Relaxed structures: R-3m PtCoO2(0001) on R-3c Al2O3(11-23)

12 cells of PtCoO2(0001) on 2 of Al2O3(11-23), with [2-1-10] along [1-100]; the film is strained by +1.1% and −2.6% in the plane and +0.5% along its normal. The learned potential PET-MAD placed the film on the substrate, for up to three pairs of terminations. DFT then relaxed up to 6 Å on each side of the interface, with the rest of the substrate held and the rest of the film rigid, and the same atoms of each slab alone.

The interface (64 Al, 24 Co, 144 O and 24 Pt atoms), relaxed in r2SCAN+rVV10:
256
Lattice="2.2049 7.9246 0 -10.229 0 0 0 0 40.32" pbc="T T F"
Al -5.813 0.337 6.573
Al -0.699 0.337 6.573
O -7.489 0.616 6.583
O -2.375 0.616 6.583
O -6.798 3.357 6.742
O -1.683 3.357 6.742
O -6.132 5.739 6.767
O -1.018 5.739 6.767
O -4.039 3.881 6.854
O 1.076 3.881 6.854
Al -7.748 4.957 6.927
Al -2.634 4.957 6.927
O -3.515 6.601 7
O 1.599 6.601 7
O -9.819 1.463 7.08
O -4.705 1.463 7.08
Al -8.183 2.3 7.067
Al -3.068 2.3 7.067
Al -5.519 4.222 7.758
Al -0.405 4.222 7.758
Al -5.453 6.993 7.781
Al -0.339 6.993 7.781
O -7.453 4.918 8.751
O -2.339 4.918 8.751
Al -4.86 1.388 8.941
Al 0.255 1.388 8.941
O -8.221 2.165 8.909
O -3.106 2.165 8.909
O -6.737 7.645 8.889
O -1.623 7.645 8.889
O -6.328 0.231 9.014
O -1.214 0.231 9.014
O -4.831 5.72 9.055
O 0.283 5.72 9.055
Al -8.204 6.515 9.134
Al -3.09 6.515 9.134
O -5.661 3.009 9.228
O -0.547 3.009 9.228
Al -7.439 3.528 9.896
Al -2.324 3.528 9.896
Al -7.76 0.737 10.125
Al -2.645 0.737 10.125
O -9.59 1.24 10.79
O -4.476 1.24 10.79
O -8.905 4.016 10.947
O -3.791 4.016 10.947
Al -4.905 5.634 10.948
Al 0.209 5.634 10.948
O -8.23 6.443 10.947
O -3.115 6.443 10.947
O -7.023 2.07 11.181
O -1.909 2.07 11.181
Al -5.233 2.879 11.181
Al -0.119 2.879 11.181
O -6.348 4.497 11.181
O -1.233 4.497 11.181
O -5.673 7.27 11.351
O -0.558 7.27 11.351
Al -7.463 7.768 11.989
Al -2.348 7.768 11.989
Al -7.79 5.013 12.221
Al -2.676 5.013 12.221
O -4.466 5.512 12.859
O 0.649 5.512 12.859
O -5.995 0.361 13.028
O -0.881 0.361 13.028
Al -7.11 1.978 13.029
Al -1.996 1.978 13.029
O -5.32 2.788 13.028
O -0.206 2.788 13.028
O -8.553 0.841 13.262
O -3.438 0.841 13.262
O -7.023 6.339 13.262
O -1.909 6.339 13.262
Al -5.233 7.148 13.261
Al -0.119 7.148 13.261
O -7.878 3.615 13.431
O -2.763 3.615 13.431
Al -4.553 4.113 14.069
Al 0.561 4.113 14.069
Al -4.881 1.358 14.302
Al 0.234 1.358 14.302
O -6.671 1.856 14.94
O -1.556 1.856 14.94
O -5.995 4.63 15.109
O -0.881 4.63 15.109
Al -7.11 6.247 15.109
Al -1.996 6.247 15.109
O -5.32 7.057 15.109
O -0.206 7.057 15.109
O -9.228 2.683 15.343
O -4.114 2.683 15.343
Al -7.438 3.492 15.342
Al -2.323 3.492 15.342
O -8.553 5.11 15.343
O -3.438 5.11 15.343
O -7.878 7.884 15.512
O -2.763 7.884 15.512
Al -6.758 0.457 16.15
Al -1.643 0.457 16.15
Al -4.881 5.627 16.382
Al 0.234 5.627 16.382
O -6.671 6.125 17.02
O -1.556 6.125 17.02
O -8.2 0.974 17.189
O -3.086 0.974 17.189
Al -9.315 2.592 17.19
Al -4.201 2.592 17.19
O -7.525 3.401 17.189
O -2.411 3.401 17.189
O -5.65 1.456 17.432
O -0.53 1.458 17.437
O -4.107 6.962 17.423
O 1.009 6.96 17.429
Al -7.425 7.772 17.453
Al -2.311 7.779 17.455
O -4.971 4.216 17.565
O 0.148 4.222 17.596
Al -6.779 4.715 18.219
Al -1.651 4.731 18.231
Al -7.116 1.934 18.495
Al -1.985 1.958 18.495
O -3.749 2.472 19.131
O -8.885 2.446 19.185
O -3.074 5.253 19.226
O -8.192 5.228 19.258
Al -4.189 6.887 19.251
Al 0.928 6.903 19.258
O -7.491 7.719 19.311
O -2.372 7.757 19.313
Al -4.531 4.118 19.389
O -5.651 5.742 19.436
O -6.352 3.262 19.47
O -1.206 3.286 19.522
Al 0.581 4.097 19.463
O -0.523 5.761 19.483
O -7.171 0.577 19.747
O -2.042 0.616 19.755
Al -8.958 1.115 20.547
Al -3.84 1.251 20.539
Al -7.033 6.26 20.514
Al -1.906 6.369 20.531
O -3.713 6.709 21.045
O -4.688 3.996 21.123
O 1.388 6.709 21.052
Al -6.314 3.174 21.31
O 0.422 4 21.282
Al -1.203 3.228 21.375
O -0.214 1.471 21.65
O -5.318 1.626 21.596
Al -6.706 0.332 21.666
Al -1.64 0.323 21.67
O -6.277 7.433 21.688
O -1.195 7.673 21.684
O -7.738 1.971 21.781
O -2.594 2.158 21.779
O -7.203 4.739 21.763
O -2.004 4.94 21.78
Al -3.82 5.191 21.979
Al 1.297 5.252 22.097
Pt -0.35 1.131 23.829
Pt -5.245 2.169 23.848
Pt -6.503 7.065 23.849
Pt -3.455 0.058 23.851
Pt -7.927 1.795 23.883
Pt -2.61 2.668 23.866
Pt 0.289 3.712 23.942
Pt -7.194 4.442 23.923
Pt -1.856 5.349 23.934
Pt -3.923 7.602 23.89
Pt 0.918 6.487 23.964
Pt -4.575 5.015 24.055
O -3.314 0.228 25.877
O -0.52 0.935 25.851
O -8.009 1.617 25.892
O -5.283 2.256 25.882
O -2.556 2.89 25.882
O -7.274 4.258 25.922
O -1.814 5.522 25.938
O -6.543 6.889 25.894
O 0.201 3.582 25.977
O -4.561 4.878 26.121
O 0.938 6.193 26.06
O -3.804 7.499 26.063
Co -9.196 0.505 26.878
Co -6.456 1.145 26.919
Co -3.725 1.797 26.88
Co -0.984 2.461 26.889
Co -8.462 3.138 26.911
Co -7.727 5.786 26.941
Co -2.252 7.082 26.945
Co 0.492 7.751 26.914
Co -5.727 3.784 26.956
Co -2.988 4.431 26.953
Co -0.235 5.107 26.959
Co -4.984 6.435 26.99
O -7.652 0.088 27.902
O -4.888 0.718 27.899
O -2.168 1.38 27.875
O -9.644 2.036 27.88
O -6.923 2.687 27.895
O -4.157 3.318 27.909
O -1.414 3.981 27.899
O -8.891 4.673 27.916
O -6.174 5.323 27.923
O -3.408 5.981 27.938
O -0.663 6.663 27.911
O -8.162 7.346 27.894
Pt -7.633 0.049 29.911
Pt -4.892 0.709 29.911
Pt -2.151 1.37 29.911
Pt -9.639 2.03 29.911
Pt -6.898 2.69 29.911
Pt -4.157 3.351 29.911
Pt -1.416 4.011 29.911
Pt -8.904 4.672 29.911
Pt -6.163 5.332 29.911
Pt -3.422 5.992 29.911
Pt -0.681 6.653 29.911
Pt -8.169 7.313 29.911
O -7.634 0.047 31.881
O -4.893 0.707 31.881
O -2.152 1.368 31.881
O -9.639 2.028 31.881
O -6.899 2.688 31.881
O -4.158 3.349 31.881
O -1.417 4.009 31.881
O -8.905 4.669 31.881
O -6.163 5.33 31.881
O -3.423 5.99 31.881
O -0.682 6.651 31.881
O -8.17 7.311 31.881
Co -3.329 0.273 32.889
Co -0.588 0.933 32.889
Co -8.076 1.594 32.889
Co -5.335 2.254 32.889
Co -2.594 2.914 32.889
Co 0.147 3.575 32.889
Co -7.341 4.235 32.889
Co -4.6 4.895 32.889
Co -1.859 5.556 32.889
Co 0.882 6.216 32.889
Co -6.606 6.877 32.889
Co -3.865 7.537 32.889
O -9.244 0.496 33.769
O -6.503 1.156 33.769
O -3.762 1.817 33.769
O -1.021 2.477 33.769
O -8.509 3.138 33.769
O -5.768 3.798 33.769
O -3.027 4.458 33.769
O -0.286 5.119 33.769
O -7.774 5.779 33.769
O -5.034 6.439 33.769
O -2.293 7.1 33.769
O 0.449 7.76 33.769

The strained slab of R-3m PtCoO2(0001) alone (24 Co, 48 O and 24 Pt atoms), relaxed in r2SCAN+rVV10:
96
Lattice="2.2049 7.9246 0 -10.229 0 0 0 0 23.04" pbc="T T F"
Pt -3.299 0.28 6.586
Pt -0.558 0.941 6.586
Pt -8.046 1.601 6.586
Pt -5.305 2.261 6.586
Pt -2.564 2.922 6.586
Pt 0.177 3.582 6.586
Pt -7.311 4.243 6.586
Pt -4.57 4.903 6.586
Pt -1.829 5.563 6.586
Pt 0.912 6.224 6.585
Pt -6.576 6.884 6.585
Pt -3.835 7.544 6.585
O -3.288 0.267 8.652
O -0.547 0.927 8.651
O -8.035 1.588 8.652
O -5.294 2.248 8.652
O -2.553 2.908 8.652
O 0.188 3.569 8.652
O -7.3 4.229 8.652
O -4.559 4.89 8.652
O -1.818 5.55 8.652
O 0.923 6.21 8.651
O -6.565 6.871 8.652
O -3.824 7.531 8.652
Co -9.21 0.492 9.624
Co -6.469 1.152 9.625
Co -3.728 1.812 9.624
Co -0.987 2.473 9.625
Co -8.476 3.133 9.624
Co -5.734 3.794 9.625
Co -2.993 4.454 9.624
Co -0.252 5.114 9.624
Co -7.741 5.775 9.624
Co -4.999 6.435 9.625
Co -2.259 7.096 9.624
Co 0.483 7.756 9.624
O -7.645 0.056 10.607
O -4.904 0.716 10.607
O -2.163 1.376 10.607
O -9.651 2.037 10.607
O -6.91 2.697 10.607
O -4.169 3.357 10.607
O -1.428 4.018 10.607
O -8.916 4.678 10.607
O -6.175 5.339 10.607
O -3.434 5.999 10.607
O -0.693 6.659 10.607
O -8.181 7.32 10.607
Pt -7.644 0.054 12.612
Pt -4.903 0.714 12.612
Pt -2.162 1.375 12.612
Pt -9.65 2.035 12.612
Pt -6.909 2.696 12.612
Pt -4.168 3.356 12.612
Pt -1.427 4.016 12.612
Pt -8.915 4.677 12.612
Pt -6.174 5.337 12.612
Pt -3.433 5.997 12.612
Pt -0.692 6.658 12.612
Pt -8.18 7.318 12.612
O -7.644 0.052 14.581
O -4.903 0.712 14.581
O -2.162 1.373 14.581
O -9.65 2.033 14.581
O -6.909 2.693 14.581
O -4.168 3.354 14.581
O -1.427 4.014 14.581
O -8.915 4.675 14.581
O -6.174 5.335 14.581
O -3.433 5.995 14.581
O -0.692 6.656 14.581
O -8.18 7.316 14.581
Co -3.339 0.278 15.59
Co -0.598 0.938 15.59
Co -8.086 1.599 15.59
Co -5.345 2.259 15.59
Co -2.604 2.919 15.59
Co 0.137 3.58 15.59
Co -7.351 4.24 15.59
Co -4.61 4.901 15.59
Co -1.869 5.561 15.59
Co 0.872 6.221 15.59
Co -6.616 6.882 15.59
Co -3.875 7.542 15.59
O -9.255 0.501 16.47
O -6.514 1.162 16.47
O -3.773 1.822 16.47
O -1.032 2.482 16.47
O -8.52 3.143 16.47
O -5.779 3.803 16.47
O -3.038 4.463 16.47
O -0.297 5.124 16.47
O -7.785 5.784 16.47
O -5.044 6.445 16.47
O -2.303 7.105 16.47
O 0.438 7.765 16.47
